Relaxed surfaces of NaSn2Sb2 (R-3m)

Miller indices refer to the conventional cell with roughly a = 4.2 Å, c = 28.6 Å. A slab's termination, or an adsorbate's site, needn't be the most stable one. Unless it was free, the lattice is the bulk crystal's, which may come from another functional.

A (11-26) slab (6 Na, 12 Sb and 12 Sn atoms), relaxed in r2SCAN+rVV10:
30
Lattice="7.4128 0 0 2.4709 10.4392 0 0 0 26.3307" pbc="T T F"
Sb 6.484 2.977 7.329
Sn 7.279 0.455 8.454
Na 2.266 6.926 8.501
Sn 3.799 2.602 8.793
Sb 7.528 9.072 8.994
Sb 1.115 4.066 9.053
Sn 5.142 10.41 9.913
Na 6.226 6.103 10.099
Sn 7.362 2.134 10.896
Sb 3.761 8.089 11.027
Sb 4.82 3.375 11.359
Sn 8.645 9.419 11.69
Na 2.39 5.196 12.161
Sn 3.692 1.044 12.689
Sb 7.408 7.094 12.911
Sb 1.241 2.38 13.42
Sn 4.957 8.43 13.642
Na 6.258 4.278 14.169
Sn 7.416 0.055 14.641
Sb 3.828 6.098 14.971
Sb 4.887 1.385 15.303
Sn 8.699 7.34 15.434
Na 2.422 3.37 16.231
Sn 5.977 9.503 16.418
Sb 1.121 0.402 17.337
Sb 7.533 5.408 17.278
Sn 4.849 6.872 17.538
Na 6.382 2.548 17.829
Sn 8.782 9.018 17.877
Sb 2.165 6.496 19.002

A (0 1 -1 11) slab (12 Na, 24 Sb and 24 Sn atoms), relaxed in r2SCAN+rVV10 with the first 22 atoms held:
60
Lattice="8.5595 0 0 2.1399 16.5937 0 0 0 27.5805" pbc="T T F"
Na 2.14 10.523 11.663
Na 6.42 10.523 11.663
Sn 4.28 3.388 12.245
Sn 8.56 3.388 12.245
Sb 2.14 5.249 12.749
Sb 6.42 5.249 12.749
Sb 4.28 12.76 12.704
Sb 8.56 12.76 12.704
Sn 2.14 14.622 13.208
Sn 6.42 14.622 13.208
Na 4.28 7.487 13.79
Na 8.56 7.487 13.79
Sn 2.14 0.352 14.372
Sn 6.42 0.352 14.372
Sb 2.14 9.725 14.831
Sb 6.42 9.725 14.831
Sb 4.28 2.214 14.876
Sb 8.56 2.214 14.876
Sn 4.28 11.587 15.335
Sn 8.56 11.587 15.335
Na 2.14 4.452 15.917
Na 6.42 4.452 15.917
Na 8.574 0.239 7.64
Sn 1.172 8.495 7.841
Sn 5.436 8.466 7.838
Sb 6.381 2.248 8.339
Sb 2.181 2.267 8.343
Sb 3.33 10.293 8.681
Sb 7.589 10.274 8.675
Sn 8.557 3.81 9.322
Sn 4.296 3.884 9.327
Na 4.263 13.344 9.616
Na 8.472 13.347 9.614
Sn 2.321 6.228 9.991
Sn 6.66 6.192 9.985
Sb 2.107 15.617 10.469
Sb 6.385 15.627 10.468
Sb 4.288 8.334 10.591
Sb 8.564 8.339 10.603
Sn 2.124 0.937 10.972
Sn 6.378 0.932 10.978
Sn 2.155 14.038 16.608
Sn 6.461 14.043 16.602
Sb 4.276 6.635 16.978
Sb 8.551 6.64 16.99
Sb 8.594 15.941 17.112
Sb 4.313 15.951 17.111
Sn 1.959 8.746 17.59
Sn 6.18 8.783 17.596
Na 4.368 1.627 17.967
Na 8.577 1.63 17.965
Sn 8.543 11.09 18.254
Sn 4.282 11.164 18.259
Sb 0.95 4.682 18.9
Sb 5.25 4.7 18.905
Sb 2.099 12.707 19.237
Sb 6.459 12.727 19.242
Sn 3.107 6.479 19.74
Sn 7.404 6.508 19.743
Na 4.265 14.735 19.941

A (01-15) slab (5 Na, 10 Sb and 10 Sn atoms), relaxed in r2SCAN+rVV10:
25
Lattice="4.2798 0 0 2.1399 11.3499 0 0 0 27.5101" pbc="T T F"
Sb 2.14 2.845 7.027
Na 4.28 5.3 7.45
Sb 2.14 7.826 7.556
Sn 4.28 1.191 7.798
Sn 4.28 9.723 7.868
Na 2.14 3.268 10.304
Sn 2.14 7.611 10.454
Sb 4.28 0.815 10.639
Sb 4.28 5.69 10.718
Sn 4.28 10.245 10.817
Sn 4.28 5.706 13.587
Sb 4.28 10.103 13.674
Na 4.28 1.264 13.755
Sb 2.14 3.774 13.837
Sn 2.14 8.171 13.923
Sn 2.14 3.632 16.693
Sb 2.14 8.187 16.792
Sb 4.28 1.712 16.871
Sn 4.28 6.266 17.056
Na 4.28 10.609 17.206
Sn 2.14 4.154 19.642
Sn 4.28 1.336 19.712
Sb 4.28 6.051 19.954
Na 2.14 8.577 20.06
Sb 4.28 11.032 20.483

A (0 1 -1 11) slab (6 Na, 12 Sb and 12 Sn atoms), relaxed in r2SCAN+rVV10:
30
Lattice="4.2798 0 0 2.1399 16.5937 0 0 0 28.5437" pbc="T T F"
Sb 2.14 5.539 7.445
Sn 4.28 3.92 8.06
Na 4.28 7.555 8.996
Sn 2.14 0.239 9.237
Sb 2.14 9.774 9.97
Sb 4.28 2.033 10.108
Sn 4.28 11.418 10.928
Na 2.14 4.47 10.974
Sn 2.14 13.898 11.72
Sb 4.28 15.833 11.977
Sb 4.28 6.706 12.111
Sn 2.14 8.588 12.652
Na 4.28 1.288 13.363
Sn 4.28 10.963 13.893
Sb 2.14 3.572 14.157
Sb 2.14 12.818 14.387
Sn 4.28 5.428 14.651
Na 4.28 15.102 15.18
Sn 2.14 7.802 15.892
Sb 4.28 9.685 16.433
Sb 4.28 0.558 16.566
Sn 2.14 2.493 16.824
Sn 4.28 4.973 17.616
Na 2.14 11.921 17.57
Sb 4.28 14.358 18.435
Sb 2.14 6.617 18.573
Sn 2.14 16.152 19.307
Na 4.28 8.836 19.547
Sn 4.28 12.471 20.484
Sb 2.14 10.851 21.098

A (10-14) slab (5 Na, 10 Sb and 10 Sn atoms), relaxed in r2SCAN+rVV10:
25
Lattice="4.2798 0 0 0 10.7276 0 0 0 30.3966" pbc="T T F"
Sn 1.843 0.94 7.906
Sb 3.556 5.323 8.198
Na 1.354 7.968 8.475
Sn 1.387 3.633 9.175
Sb 3.995 10.52 9.503
Sb 2.32 5.989 10.786
Sn 4.177 2.018 11.425
Na 2.208 9.132 11.853
Sn 0.036 5.065 12.664
Sb 2.036 1.261 13.181
Sb 0.166 7.657 13.901
Sn 2.294 3.723 14.653
Na 4.168 0.006 15.2
Sn 2.293 7.02 15.745
Sb 0.166 3.086 16.497
Sb 2.035 9.481 17.219
Sn 0.035 5.678 17.734
Na 2.213 1.61 18.542
Sn 4.177 8.723 18.975
Sb 2.319 4.752 19.611
Sb 3.994 0.22 20.898
Sn 1.389 7.107 21.224
Na 1.373 2.765 21.925
Sb 3.558 5.414 22.198
Sn 1.842 9.799 22.496

A (11-29) slab (6 Na, 12 Sb and 12 Sn atoms), relaxed in r2SCAN+rVV10 with the first 12 atoms held:
30
Lattice="7.4128 0 0 -1.2355 11.4835 0 0 0 25.2176" pbc="T T F"
Sn 0 4.895 10.71
Na 6.177 9.091 10.959
Sn 6.177 1.803 11.207
Sb 4.942 6.123 11.538
Sb 3.706 10.862 12.153
Sn 3.706 3.699 12.485
Na 2.471 7.895 12.733
Sn 2.471 0.607 12.981
Sb 1.235 4.927 13.313
Sb 0 9.666 13.927
Sn 0 2.503 14.259
Na 6.177 6.699 14.507
Na 6.004 11.13 7.762
Sn 6.405 4.045 7.993
Sb 6.426 8.011 8
Sb 4.916 1.644 8.582
Sn 4.263 6.114 8.735
Na 2.399 10.217 9.324
Sb 1.267 7.289 9.558
Sn 2.646 3.016 9.712
Sb 1.255 0.598 10.376
Sn 4.917 10.779 14.694
Sb 4.862 3.662 15.093
Sn 3.326 1.303 15.929
Sb 3.894 8.543 16.231
Na 2.577 5.496 16.319
Sn 1.149 9.951 16.54
Sb 1.009 2.64 16.986
Sn 6.225 0.709 17.269
Sb 5.879 9.572 18.074

A (0001) slab (2 Na, 4 Sb and 4 Sn atoms), relaxed in r2SCAN+rVV10:
10
Lattice="4.2798 0 0 -2.1399 3.7064 0 0 0 31.5768" pbc="T T F"
Sn 0 0 7.549
Sb 2.14 1.235 8.994
Na 0 2.471 11.057
Sb 0 0 13.176
Sn 2.14 1.235 14.661
Sn 0 2.471 16.915
Sb 0 0 18.401
Na 2.14 1.235 20.519
Sb 0 2.471 22.583
Sn 0 0 24.028

A (1 1 -2 21) slab (10 Na, 20 Sb and 20 Sn atoms), relaxed in r2SCAN+rVV10:
50
Lattice="7.4128 0 0 -1.2355 17.7493 0 0 0 26.6657" pbc="T T F"
Sn 0.268 3.636 7.446
Sb 2.524 5.464 7.453
Na 2.452 8.593 8.229
Sn 3.775 1.393 8.406
Sb 4.739 4.144 8.668
Sb 3.709 11.612 8.704
Na 6.252 6.819 9.389
Sn 4.615 14.194 9.448
Sn 6.086 17.212 9.566
Sb 1.225 2.075 9.658
Sb 0.001 9.774 9.909
Sn 1.45 12.245 10.347
Na 2.294 5.052 10.593
Sb 4.968 0.418 10.9
Sn 2.465 15.595 10.972
Sb 3.702 8.069 11.151
Sn 4.967 10.681 11.178
Na 6.249 3.27 11.595
Sn 6.131 13.711 11.985
Sb -0.079 16.323 12.011
Sb -0.026 6.268 12.358
Sn 1.19 8.889 12.389
Na 2.497 1.457 12.715
Sn 2.536 11.892 13.132
Sb 3.727 4.402 13.337
Sb 3.686 14.533 13.329
Sn 4.877 7.043 13.534
Na 4.916 17.478 13.951
Sn 6.222 10.046 14.277
Sb 0.026 12.667 14.308
Sb 0.079 2.612 14.655
Sn 1.282 5.224 14.681
Na 1.163 15.666 15.071
Sn 2.446 8.254 15.487
Sb 3.711 10.866 15.515
Sn 4.948 3.34 15.694
Sb 3.681 0.768 15.766
Na 5.119 13.883 16.073
Sn 5.963 6.69 16.319
Sb -0.001 9.161 16.757
Sb 6.188 16.861 17.008
Sn 1.327 1.723 17.099
Sn 2.797 4.741 17.218
Na 1.16 12.117 17.277
Sb 3.704 7.323 17.962
Sb 2.674 14.791 17.998
Sn 3.638 17.543 18.26
Na 4.96 10.343 18.437
Sb 4.889 13.471 19.213
Sn -0.268 15.299 19.22

A (2 0 -2 17) slab (18 Na, 36 Sb and 36 Sn atoms), relaxed in r2SCAN+rVV10 with the first 36 atoms held:
90
Lattice="8.5595 0 0 -2.1399 28.3507 0 0 0 26.177" pbc="T T F"
Sb 0 1.299 11.144
Sb 4.28 1.299 11.144
Na 0 4.565 11.221
Na 4.28 4.565 11.221
Sb 0 7.831 11.298
Sb 4.28 7.831 11.298
Sn 0 14.022 11.827
Sn 4.28 14.022 11.827
Sn 0 10.656 11.861
Sn 4.28 10.656 11.861
Sb 0 16.848 12.389
Sb 4.28 16.848 12.389
Na 0 20.113 12.466
Na 4.28 20.113 12.466
Sb 0 23.379 12.543
Sb 4.28 23.379 12.543
Sn 2.14 1.22 13.071
Sn 6.42 1.22 13.071
Sn 0 26.204 13.106
Sn 4.28 26.204 13.106
Sb 2.14 4.045 13.634
Sb 6.42 4.045 13.634
Na 2.14 7.311 13.711
Na 6.42 7.311 13.711
Sb 2.14 10.576 13.788
Sb 6.42 10.576 13.788
Sn 2.14 16.768 14.316
Sn 6.42 16.768 14.316
Sn 2.14 13.402 14.35
Sn 6.42 13.402 14.35
Sb 2.14 19.593 14.879
Sb 6.42 19.593 14.879
Na 2.14 22.859 14.956
Na 6.42 22.859 14.956
Sb 2.14 26.125 15.033
Sb 6.42 26.125 15.033
Sb 5.705 9.953 7.748
Sn -0.001 21.263 7.719
Sn 4.289 21.295 7.741
Na 4.487 13.187 7.764
Sb 1.344 12.525 7.87
Sb 7.21 5.279 8.04
Sb 1.428 5.045 8.54
Sn 0.001 24.125 8.63
Sn 4.283 24.164 8.64
Sb 0.004 26.891 8.621
Sb 4.285 26.931 8.62
Na 2.116 1.908 8.886
Na 6.481 2.225 8.969
Sn 3.075 10.469 9.109
Sn 7.464 11.685 9.267
Sn 6.424 7.635 9.446
Sn 2.115 7.681 9.396
Sb 2.139 20.724 9.626
Sb 6.428 20.709 9.635
Sb 2.088 14.485 9.845
Sb 6.452 14.308 9.857
Na 2.159 17.624 10.078
Na 6.445 17.554 10.117
Sn 6.423 23.431 10.646
Sn 2.147 26.798 10.642
Sn 6.422 26.802 10.65
Sn 2.138 23.431 10.653
Sn 0.002 0.622 15.533
Sn 4.287 0.628 15.524
Sn 0.003 3.963 15.531
Sn 4.278 4.032 15.522
Na -0.009 9.792 16.083
Na 4.337 9.896 16.081
Sb -0.057 12.943 16.338
Sb 4.305 13.129 16.319
Sb 0.004 6.685 16.536
Sb 4.282 6.742 16.552
Sn 4.284 19.796 16.727
Sn -0.029 19.757 16.792
Sn 5.314 15.753 16.891
Sn 0.915 16.971 17.06
Na 4.337 25.217 17.207
Na -0.024 25.521 17.289
Sn 2.154 3.307 17.547
Sn 6.409 3.262 17.535
Sb 2.151 0.541 17.554
Sb 6.418 0.495 17.554
Sb -0.719 22.395 17.646
Sb 5.055 22.164 18.116
Sb -0.823 14.916 18.303
Sn 6.424 6.131 18.437
Na 2.32 14.247 18.399
Sb 3.57 17.476 18.418
Sn 2.141 6.172 18.453

A (1 1 -2 18) slab (9 Na, 18 Sb and 18 Sn atoms), relaxed in r2SCAN+rVV10:
45
Lattice="7.4128 0 0 2.4709 15.9846 0 0 0 25.9002" pbc="T T F"
Sb 8.728 9.795 7.383
Sn 6.461 7.952 7.481
Na 8.659 12.953 7.927
Sb 2.472 15.963 8.183
Sn 2.449 5.752 8.573
Sn 0.952 2.596 8.654
Sb 3.506 8.516 8.657
Na 5.016 11.239 9.237
Sb 6.167 14.193 9.518
Sn 5.128 0.713 9.751
Sb 7.425 6.656 9.874
Sn 6.159 4.084 10.031
Na 8.534 9.627 10.581
Sn 3.733 15.213 10.72
Sb 2.462 12.609 10.907
Sb 3.657 4.953 11.081
Sn 2.463 2.34 11.232
Na 4.952 7.874 11.694
Sn 7.35 13.503 12.063
Sb 6.138 10.883 12.248
Sn 6.251 0.61 12.537
Sb 7.405 3.253 12.479
Na 1.235 6.187 12.95
Sb 2.478 9.121 13.421
Sn 3.632 11.764 13.363
Sb 3.746 1.491 13.652
Sn 5.005 14.855 13.837
Na 4.932 4.5 14.206
Sn 7.421 10.034 14.668
Sb 6.226 7.421 14.819
Sb 2.48 15.749 14.993
Sn 8.622 13.145 15.18
Na 1.35 2.747 15.319
Sn 3.724 8.29 15.869
Sb 2.459 5.718 16.026
Sn 4.756 11.661 16.15
Sb 6.187 14.166 16.382
Na 4.868 1.135 16.663
Sb 6.378 3.858 17.243
Sn 1.519 9.778 17.247
Sn 7.435 6.622 17.327
Sb 2.47 12.396 17.717
Na 3.696 15.406 17.973
Sn 3.423 4.422 18.419
Sb 1.156 2.579 18.517
